Relaxed structures: amorphous Si46N40H14 at 2.864 g/cm³

A learned potential made each cell by melting and quenching, and DFT then relaxed it at 0 K.

A cell of the glass, at a fixed density (H16N44Si51), relaxed in r2SCAN+rVV10:
111
Lattice="10.6182 0 0 0 10.6182 0 0 0 10.6182" pbc="T T T"
Si 1.359 6.887 0.108
Si 10.208 3.496 0.312
H 3.664 10.429 0.313
Si 5.465 4.283 0.393
N 4.648 10.425 0.583
Si 9.981 5.773 0.717
N 4.459 5.679 0.849
Si 1.63 0.357 0.907
Si 3.155 2.257 0.871
Si 5.305 7.208 0.877
H 0.431 1.26 0.984
H 7.806 1.334 1.143
Si 9.57 9.261 1.071
Si 7.655 10.481 1.24
N 6.974 6.89 1.299
Si 2.811 5.588 1.454
H 0.255 9.885 1.462
Si 1.551 3.637 1.679
H 6.13 1.953 2.091
H 9.768 6.418 2.08
Si 4.883 9.77 2.148
Si 5.035 2.925 2.153
N 4.633 8.07 2.204
Si 9.116 3.494 2.341
Si 1.51 7.896 2.38
N 6.533 10.073 2.497
H 10.321 4.181 2.852
N 7.822 4.595 2.917
Si 7.265 6.229 2.876
Si 9.776 7.955 2.864
H 0.286 5.603 3.115
N 2.634 6.54 3.16
Si 2.055 10.062 3.162
Si 1.641 2.003 3.387
N 3.777 10.249 3.355
N 5.679 6.016 3.619
Si 4.32 7.132 3.614
N 8.842 2.522 3.837
N 8.515 7.106 3.776
H 8.267 0.276 4.081
Si 5.25 4.407 4.056
Si 6.852 10.543 4.119
Si 1.215 5.857 4.192
Si 10.089 9.981 4.196
N 5.725 1.201 4.4
Si 10.229 1.688 4.435
N 3.014 2.041 4.524
Si 8.146 3.909 4.476
Si 4.1 0.7 4.627
N 1.219 9.842 4.737
H 1.634 4.595 4.775
N 6.54 3.75 5.179
N 4.042 4.645 5.298
Si 9.135 6.569 5.301
N 4.212 7.567 5.284
N 6.644 9.294 5.291
N 0.314 6.804 5.366
N 9.078 4.84 5.538
Si 6.179 2.097 5.774
Si 3.333 3.106 5.826
N 9.568 9.418 5.753
Si 5.076 8.937 5.987
H 6.539 4.294 6.061
N 4.08 10.363 6.108
Si 4.052 6.105 6.289
Si 8.029 8.971 6.342
Si 0.569 9.683 6.395
N 7.405 1.361 6.523
N 8.039 7.205 6.506
Si 0.44 2.172 6.584
N 4.691 2.322 6.639
N 1.863 3.241 6.71
Si 0.914 6.766 6.993
N 2.496 5.959 7.085
N 0.839 0.574 7.228
Si 9.269 4.505 7.231
H 5.473 8.601 7.339
Si 4.377 0.79 7.457
N 9.903 2.956 7.643
N 5.292 6.288 7.555
N 0.87 8.419 7.612
Si 7.081 6.356 7.717
N 7.623 4.671 7.825
N 10.391 5.729 7.83
N 7.964 9.699 7.897
Si 7.213 0.685 8.022
Si 2.296 4.375 7.996
H 3.462 8.193 8.043
N 5.589 0.165 8.49
N 3.217 1.333 8.54
Si 1.627 0.82 8.738
Si 4.284 7.179 8.74
N 7.668 2.045 9.111
Si 9.39 2.187 9.148
Si 6.922 3.611 9.071
H 9.821 0.777 9.219
N 7.601 7.144 9.17
Si 3.663 2.869 9.277
Si 0.559 5.051 9.27
Si 8.143 8.792 9.31
H 1.04 2.048 9.362
N 5.248 3.467 9.443
H 3.438 6.178 9.383
Si 0.719 8.718 9.364
Si 5.534 9.776 9.898
N 1.513 10.166 9.87
N 5.056 8.06 9.989
N 9.711 8.845 9.992
N 7.158 9.712 10.401
N 7.085 4.645 10.468
Si 7.85 6.169 10.586

A cell of the glass, at a fixed density (H15N45Si51), relaxed in r2SCAN+rVV10:
111
Lattice="10.6404 0 0 0 10.6404 0 0 0 10.6404" pbc="T T T"
Si 8.058 0.589 0.01
Si 6.397 2.964 0.227
H 0.316 2.766 0.339
H 8.934 4.181 0.336
Si 3.158 8.378 0.355
N 7.343 9.4 0.376
N 2.603 1.498 0.464
Si 9.689 5.418 0.453
Si 1.843 5.545 0.609
N 4.769 3.266 0.71
N 4.855 8.095 0.692
Si 4.46 4.952 0.771
Si 8.811 8.397 0.777
Si 1.702 0.091 0.99
N 8.752 6.725 1.088
H 6.938 9.651 1.307
Si 3.962 1.946 1.427
N 0.413 5.151 1.452
N 5.821 5.649 1.517
H 4.891 0.808 1.561
N 2.544 9.388 1.646
N 3.148 5.528 1.684
N 7.219 3.122 1.817
Si 9.546 0.257 1.889
N 0.585 0.735 2.086
N 9.331 9.175 2.192
Si 5.572 7.334 2.279
H 6.705 10.333 2.519
Si 6.75 4.681 2.609
Si 8.047 6.541 2.694
H 0.759 7.767 2.692
Si 1.38 2.076 2.939
N 3.175 2.226 2.911
Si 0.533 4.227 2.928
Si 2.057 8.394 3.032
Si 3.438 6.509 3.139
N 8.88 1.016 3.35
Si 7.85 2.38 3.269
Si 6.177 9.386 3.575
N 9.406 6.936 3.819
Si 9.196 8.624 3.799
Si 9.28 3.89 4.262
Si 3.531 3.078 4.39
Si 2.172 4.977 4.396
N 7.617 8.904 4.447
N 6.643 2.266 4.489
H 4.561 0.168 4.599
Si 5.731 3.749 4.618
N 10.197 9.616 4.74
N 5.508 10.468 4.751
Si 9.455 0.521 4.906
Si 1.674 1.172 5.011
Si 1.306 9.547 4.986
Si 9.196 5.919 5.196
Si 6.469 0.989 5.605
H 4.253 6.043 5.562
N 0.108 1.357 5.728
N 3.074 1.921 5.728
N 7.701 6.459 5.79
H 1.915 7.274 5.863
Si 7.325 8.116 5.922
N 8.116 0.562 5.997
Si 10.331 2.986 6.188
N 5.704 8.182 6.339
Si 1.122 4.823 6.43
H 7.21 5.92 6.503
N 10.279 5.809 6.588
Si 4.864 6.751 6.696
H 3.885 10.05 6.712
Si 5.759 4.015 6.99
N 5.646 1.401 7.092
Si 3.957 1.968 7.207
Si 2.181 7.15 7.319
N 8.224 8.713 7.299
Si 4.69 9.059 7.412
Si 0.994 9.724 7.377
Si 8.45 10.383 7.441
N 5.807 5.653 7.552
N 2.172 5.474 7.688
N 3.745 7.646 7.687
N 4.2 3.573 7.756
N 10.091 0.015 8.042
Si 9.38 5.605 8.091
N 0.97 8.112 8.066
Si 10.35 1.894 8.223
Si 7.732 3.761 8.228
H 8.097 2.35 8.328
H 7.543 0.337 8.4
N 3.743 0.972 8.608
Si 8.326 7.584 8.589
N 1.357 2.016 8.691
Si 2.131 0.459 8.841
Si 5.472 0.73 8.796
Si 3.291 4.68 8.771
N 5.517 9.633 8.84
Si 6.03 5.717 9.267
H 9.624 2.17 9.491
N 10.384 5.839 9.537
N 6.843 7.251 9.455
Si 0.486 7.438 9.554
N 6.857 4.222 9.703
N 4.413 5.563 9.783
N 9.579 8.406 9.793
H 3.225 9.196 9.775
Si 9.99 10.223 9.884
N 6.425 1.388 10.102
N 2.262 4.244 10.12
Si 6.001 8.594 10.137
N 1.075 10.317 10.097
Si 1.605 2.692 10.276
N 1.836 7.186 10.61

A cell of the glass, at a fixed density (H16N44Si51), relaxed in r2SCAN+rVV10:
111
Lattice="10.6182 0 0 0 10.6182 0 0 0 10.6182" pbc="T T T"
Si 6.389 1.102 0.04
N 0.345 6.541 0.044
N 0.749 1.827 0.128
Si 5.892 9.379 0.054
Si 4.851 4.447 0.161
Si 3.195 9.846 0.313
H 8.965 3.061 0.38
Si 1.26 5.111 0.806
H 6.09 5.117 0.811
N 2.152 8.557 0.936
H 2.572 2.931 1.398
Si 7.656 6.076 1.446
N 8.606 9.496 1.376
Si 4.584 0.637 1.514
N 10.437 4.672 1.637
Si 9.89 6.357 1.595
Si 9.303 0.533 1.682
Si 1.539 1.91 1.713
Si 5.003 2.901 1.835
Si 3.957 5.517 1.904
N 2.276 5.927 1.897
Si 6.061 7.911 1.906
H 2.15 0.633 2.084
Si 1.792 7.589 2.334
N 8.819 2.081 2.365
N 4.682 6.971 2.464
N 0.065 7.53 2.518
Si 7.116 2.523 2.59
Si 9.948 3.387 2.711
Si 9.584 8.847 2.682
N 10.473 10.342 2.777
N 4.545 4.24 2.947
N 0.784 2.623 3.109
N 4.464 10.51 3.119
Si 7.645 4.662 3.34
H 3.479 2.143 3.611
H 6.677 1.703 3.739
Si 5.688 9.414 3.677
H 8.267 0.55 3.824
N 2.519 7.996 3.82
N 9.216 4.188 4.026
Si 4.07 7.27 4.038
N 8.566 8.575 4.014
Si 3.47 0.793 4.232
Si 5.086 4.647 4.531
Si 7.68 9.999 4.456
Si 0.324 10.463 4.454
N 6.712 5.291 4.64
N 1.793 0.735 4.72
Si 1.274 2.418 4.75
N 5.058 8.336 4.884
N 3.901 5.844 4.969
H 9.86 0.566 5.072
H 8.197 1.964 5.073
N 0.257 8.894 5.217
H 6.039 1.566 5.33
Si 1.736 8.091 5.346
Si 9.057 3.11 5.377
N 2.388 3.514 5.473
H 5.057 3.523 5.463
Si 9.179 8.367 5.673
N 9.11 6.512 5.804
N 10.585 2.538 5.893
Si 2.594 5.234 5.862
N 1.378 6.479 5.898
Si 4.846 1.011 6.004
Si 7.705 5.52 6.066
N 8.072 9.749 6.133
Si 4.586 8.726 6.484
N 2.827 8.905 6.473
N 8.297 3.948 6.664
Si 10.516 6.496 6.812
N 5.37 10.206 6.824
Si 2.927 3.076 7.083
N 4.263 2.044 7.241
Si 7.021 10.426 7.312
N 0.558 0.09 7.409
Si 0.243 1.79 7.436
N 3.11 4.762 7.488
N 9.687 8.096 7.503
N 5.041 7.495 7.62
N 7.029 1.52 7.681
Si 6.425 6.431 7.746
Si 2.075 9.86 7.724
Si 8.132 2.834 8.013
N 1.677 2.464 8.067
N 0.407 5.555 8.137
H 3.106 0.127 8.226
Si 10.348 9.51 8.323
Si 5.512 2.063 8.482
H 7.106 9.537 8.485
N 9.614 2.146 8.575
Si 2.08 5.363 8.69
Si 8.424 7.389 8.733
Si 5.864 4.366 8.764
N 1.205 8.874 8.91
N 7.464 3.834 9.239
Si 4.318 7.495 9.196
N 2.755 6.794 9.349
Si 9.894 5.768 9.416
N 9.328 10.22 9.455
Si 1.919 2.615 9.746
N 4.342 9.073 9.843
H 3.309 2.158 10.01
H 5.296 6.774 10.047
Si 9.763 1.206 10.13
N 1.875 4.313 10.065
Si 1.567 7.776 10.126
H 2.282 0.067 10.16
Si 8.188 9.19 10.311
Si 8.498 4.365 10.487

A cell of the glass, at a fixed density (H15N45Si51), relaxed in r2SCAN+rVV10:
111
Lattice="10.6404 0 0 0 10.6404 0 0 0 10.6404" pbc="T T T"
Si 10.367 1.88 0.081
Si 7.982 4.007 0.214
Si 1.721 10.559 0.244
N 10.588 0.147 0.343
Si 9.608 6.803 0.445
Si 1.722 5.432 0.551
Si 6.35 10.369 0.597
N 8.829 2.579 0.682
N 5.615 1.287 0.873
Si 2.465 1.942 0.881
N 6.44 4.348 0.852
Si 5.387 7.632 1.109
Si 9.43 9.737 1.086
N 0.862 2.584 1.184
N 5.048 9.397 1.278
Si 3.748 6.048 1.377
N 7.919 10.604 1.369
N 2.141 9.562 1.62
H 1.049 4.945 1.78
Si 8.196 1.558 1.972
Si 5.257 4.336 2.168
N 9.438 6.532 2.185
Si 3.698 10.009 2.253
N 3.322 1.299 2.383
Si 5.06 2 2.41
H 7.085 2.264 2.647
N 10.066 9.131 2.563
Si 0.027 2.794 2.705
Si 9.782 4.972 2.999
Si 1.122 9.255 2.988
N 9.47 1.542 3.116
Si 6.105 7.177 3.215
H 3.385 3.717 3.332
Si 9.063 7.887 3.301
H 8.379 4.629 3.428
Si 3.183 6.781 3.459
N 1.629 7.705 3.607
N 7.404 8.303 3.551
Si 2.415 1.429 3.931
Si 6.476 5.081 3.947
N 4.564 7.772 3.907
N 1.196 2.695 3.978
N 1.473 10.627 4.072
N 0.215 5.246 4.334
Si 3.569 4.65 4.468
Si 4.107 9.318 4.479
Si 5.27 1.275 4.642
Si 0.615 6.852 4.748
Si 9.22 0.93 4.781
N 5.596 10.209 4.804
N 9.705 7.62 4.905
Si 6.98 9.222 4.952
N 3.627 1.528 5.141
Si 0.88 3.906 5.202
H 8.469 4.077 5.164
N 8.468 10.041 5.286
H 8.314 1.934 5.374
H 6.237 2.043 5.434
Si 0.654 0.385 5.588
N 2.399 4.327 5.762
Si 5.317 4.824 5.85
N 1.568 6.937 6.135
Si 9.505 8.892 6.112
N 3.418 9.071 6.115
N 6.391 8.038 6.16
N 0.451 9.481 6.292
N 10.552 3.59 6.624
Si 8.893 4.106 6.563
N 1.487 1.433 6.659
Si 2.59 5.707 6.75
Si 1.827 8.536 6.716
N 4.316 5.948 6.795
Si 3.188 1.959 6.908
H 6.154 4.183 6.883
H 4.312 2.966 6.964
Si 4.907 8.702 7.037
H 9.548 0.743 7.057
N 8.457 5.653 7.23
Si 7.49 7.181 7.176
H 6.851 0.303 7.323
H 6.228 2.292 7.462
N 8.648 8.433 7.612
Si 0.78 2.56 7.774
Si 7.584 2.64 7.895
H 10.21 6.646 8.132
Si 5.875 10.318 8.246
N 2.002 5.637 8.339
Si 9.063 0.928 8.444
Si 4.876 6.318 8.388
N 1.571 8.293 8.401
N 2.291 2.972 8.45
N 6.579 6.561 8.532
N 4.322 7.922 8.516
Si 3.877 0.681 8.698
Si 7.824 5.438 8.82
Si 0.837 6.797 8.806
N 10.36 2.02 9.028
Si 8.453 9.305 9.146
N 7.199 3.819 9.21
Si 2.656 4.398 9.303
N 4.397 4.964 9.339
Si 2.964 8.518 9.344
N 6.805 9.8 9.639
N 2.857 10.198 9.608
Si 5.565 3.96 10.033
N 8.723 5.49 10.3
Si 4.509 2.041 10.365
N 0.591 6.587 10.518
H 6.326 7.522 10.629
H 2.847 7.794 10.599
N 9.077 8.435 10.591

A cell of the glass, at a fixed density (H16N44Si51), relaxed in r2SCAN+rVV10:
111
Lattice="10.6182 0 0 0 10.6182 0 0 0 10.6182" pbc="T T T"
Si 0.126 7.012 0.026
Si 6.174 5.301 0.141
H 6.727 8.919 0.096
H 8.21 1.762 0.381
H 1.637 0.847 0.622
H 2.816 2.542 0.631
Si 3.134 7.732 0.587
N 1.689 6.742 0.74
N 7.433 4.139 0.891
Si 8.902 4.93 1.149
N 9.984 8.15 1.071
N 3.979 0.288 1.231
Si 10.518 9.774 1.179
Si 2.094 5.146 1.261
Si 5.341 1.44 1.434
H 9.886 3.831 1.395
H 6.685 7.749 1.559
N 5.393 5.518 1.699
Si 9.769 1.919 1.869
Si 2.342 0.559 1.996
N 4.222 8.264 2.01
N 9.546 0.167 2.229
H 3.184 5.26 2.246
Si 5.556 7.124 2.263
N 1.411 9.713 2.265
N 6.191 0.294 2.449
N 8.7 6.112 2.39
N 4.913 2.692 2.56
Si 9.49 7.598 2.578
Si 4.773 9.856 2.711
Si 1.135 2.272 2.907
Si 5.48 4.312 2.948
Si 0.723 4.456 3.01
H 7.561 8.875 3.019
H 9.876 4.245 3.335
N 8.466 8.638 3.427
Si 8.217 2.958 3.519
N 3.517 0.396 3.629
N 7.086 4.292 3.649
Si 7.691 5.884 3.782
N 0.152 7.701 3.763
Si 1.248 9.013 3.843
Si 9.236 10.122 3.785
Si 6.908 1.101 3.867
N 6.218 6.837 3.866
Si 4.293 1.958 4.029
N 5.232 9.322 4.386
N 2.868 5.945 4.714
N 8.129 0.258 4.763
Si 4.056 4.683 4.774
N 0.202 10.23 4.832
Si 0.44 1.484 4.905
N 3.36 3.069 4.913
N 2.544 8.738 4.944
N 5.654 1.536 4.983
Si 1.265 5.391 5.02
Si 3.759 9.959 5.012
Si 5.623 7.828 5.141
N 8.65 6.222 5.171
Si 10.234 6.959 5.272
Si 3.392 7.299 5.637
Si 9.267 2.859 5.66
H 6.595 4.431 5.692
Si 2.058 2.706 5.968
H 4.731 4.984 6.055
N 1.3 4.222 6.273
N 3.962 0.121 6.512
Si 8.147 0.535 6.455
N 6.686 7.692 6.527
N 10.219 8.131 6.541
Si 5.475 1 6.625
N 7.951 2.194 6.591
N 6.867 4.708 6.64
Si 7.64 6.225 6.605
Si 0.161 9.759 6.599
N 6.696 10.475 7.034
N 9.581 0.124 7.317
Si 10.563 3.882 7.353
N 2.332 2.082 7.513
Si 7.026 3.261 7.531
Si 2.798 0.484 7.713
N 1.553 9.896 7.665
N 5.537 2.357 7.764
Si 6.807 8.925 7.781
Si 3.081 6.853 7.921
N 8.617 6.3 7.98
H 2.218 5.643 8.059
Si 9.529 7.725 8.095
N 8.368 8.841 8.585
Si 1.322 2.728 8.796
Si 1.776 8.541 8.773
Si 9.154 4.937 8.853
N 7.897 3.659 8.975
Si 9.037 10.378 9
N 3.698 0.771 9.142
N 0.272 7.741 9.119
H 7.83 0.532 9.333
H 9.417 1.82 9.3
Si 4.628 2.265 9.253
Si 4.568 6.725 9.694
Si 5.637 8.77 9.722
H 5.668 4.238 9.839
Si 10.574 1.533 10.224
Si 2.878 3.645 10.226
N 10.285 10.415 10.205
N 2.513 9.108 10.267
Si 3.897 10.149 10.256
Si 7.369 2.839 10.443
N 9.72 5.608 10.393
H 7.23 6.291 10.391
N 5.836 1.978 10.51

A cell of the glass, at a fixed density (H15N43Si50), relaxed in r2SCAN+rVV10:
108
Lattice="10.5438 0 0 0 10.5438 0 0 0 10.5438" pbc="T T T"
Si 2.078 1.08 0.03
N 9.579 7.06 0.134
Si 8.918 4.172 0.157
N 1.834 5.086 0.277
H 5.37 6.572 0.285
N 1.555 8.051 0.268
Si 10.436 8.497 0.254
N 0.418 1.281 0.412
N 5.189 4.02 0.385
N 7.597 5.478 0.358
N 7.227 8.517 0.64
N 8.283 0.661 0.727
N 4.14 8.104 0.803
N 5.417 1.455 0.945
N 3.007 10.49 0.897
Si 8.117 7.01 0.971
Si 2.663 8.845 1.338
Si 9.854 0.62 1.532
Si 5.704 8.655 1.544
Si 7.034 1.493 1.558
N 9.985 4.185 1.627
Si 4.602 0.134 1.655
N 7.461 3.162 1.7
N 10.042 9.416 1.664
Si 1.115 4.609 1.788
Si 5.893 4.003 1.966
H 2.909 1.862 2.141
H 6.041 5.44 2.156
Si 8.942 3.307 2.636
N 8.531 7.107 2.683
H 0.902 0.526 2.8
N 9.423 1.637 2.912
Si 2.459 2.98 2.968
N 2.314 8.917 3.038
N 6.884 0.814 3.134
Si 9.604 8.511 3.064
N 4.326 0.222 3.362
H 3.527 7.759 3.564
Si 1.446 5.78 3.719
Si 5.871 7.6 3.745
Si 4.635 3.398 3.808
Si 1.1 8.014 3.943
Si 8.387 0.733 3.989
Si 1.314 1.27 4.031
N 8.52 4.264 3.971
Si 8.148 5.968 3.96
Si 5.488 1.248 4.103
H 2.795 5.379 4.162
N 6.464 6.041 4.219
N 4.246 7.425 4.195
N 8.947 9.621 4.225
Si 2.928 10.208 4.167
H 0.5 4.99 4.554
N 6.632 8.551 5.008
H 0.313 1.267 5.109
Si 5.609 4.967 5.291
N 8.884 6.793 5.291
N 8.123 1.753 5.355
Si 8.311 8.47 5.402
Si 8.263 3.447 5.481
H 3.041 3.779 5.526
Si 3.91 7.28 5.877
Si 6.617 1.194 6.126
N 6.883 4.216 6.23
Si 1.662 7.941 6.164
H 7.065 10.348 6.233
N 9.595 3.946 6.377
N 4.43 5.703 6.373
Si 5.573 8.744 6.383
Si 3.913 10.306 6.354
Si 9.496 5.734 6.581
Si 2.413 3.633 6.842
H 10.417 1.606 7.025
N 8.714 8.99 7.003
Si 1.106 5.93 7.061
Si 0.279 3.033 7.178
N 1.12 9.07 7.47
Si 3.587 1.664 7.684
Si 7.211 4.538 7.935
Si 7.164 9.115 7.928
N 8.53 5.757 8.024
Si 10.058 9.127 7.973
Si 4.227 5.52 8.095
Si 2.66 9.613 8.175
H 1.356 0.965 8.34
Si 6.598 1.669 8.385
N 3.08 4.277 8.359
N 5.835 5.355 8.614
N 0.652 6.379 8.741
N 2.222 0.67 8.803
N 4.911 1.879 8.807
N 7.473 3.073 8.751
H 9.403 1.326 8.863
N 0.609 3.164 8.93
H 7.388 8.033 8.9
N 7.101 10.537 8.918
N 3.406 6.755 9.03
H 5.413 8.46 9.104
Si 9.648 5.858 9.379
Si 4.045 8.25 9.589
N 9.643 9.44 9.565
Si 2.068 3.8 9.66
Si 9.926 2.281 9.843
Si 1.892 6.554 9.903
Si 7.974 9.873 10.248
Si 5.991 5.386 10.308
Si 4.616 2.535 10.371
N 2.897 2.556 10.502
